Relaxed crystal structures

ZrO2 (I41/amd), relaxed in r2SCAN+rVV10:
{"group": "I4_1/amd", "origin": 1, "cell": {"a": 4.009, "c": 10.66}, "sites": [["Zr", "4a", 0, 0, 0], ["O", "8e", 0, 0, 0.2017]]}

ZrO2 (Pnma), relaxed in r2SCAN+rVV10:
{"group": "Pnma", "cell": {"a": 7.654, "b": 3.435, "c": 5.401}, "sites": [["Zr", "4c", 0.169, 0.25, 0.1463], ["O", "4c", 0.3896, 0.25, 0.3932], ["O", "4c", 0.1418, 0.75, 0.3729]]}

Zr2SnO6 (C2/m), relaxed in r2SCAN+rVV10:
{"group": "C2/m", "cell": {"a": 12.971, "b": 3.333, "c": 5.196, "beta": 94.93}, "sites": [["Sn", "2a", 0, 0, 0], ["Zr", "4i", 0.6469, 0, 0.5706], ["O", "4i", 0.1936, 0, 0.3586], ["O", "4i", 0.1305, 0, 0.8196], ["O", "4i", 0.4727, 0, 0.746]]}
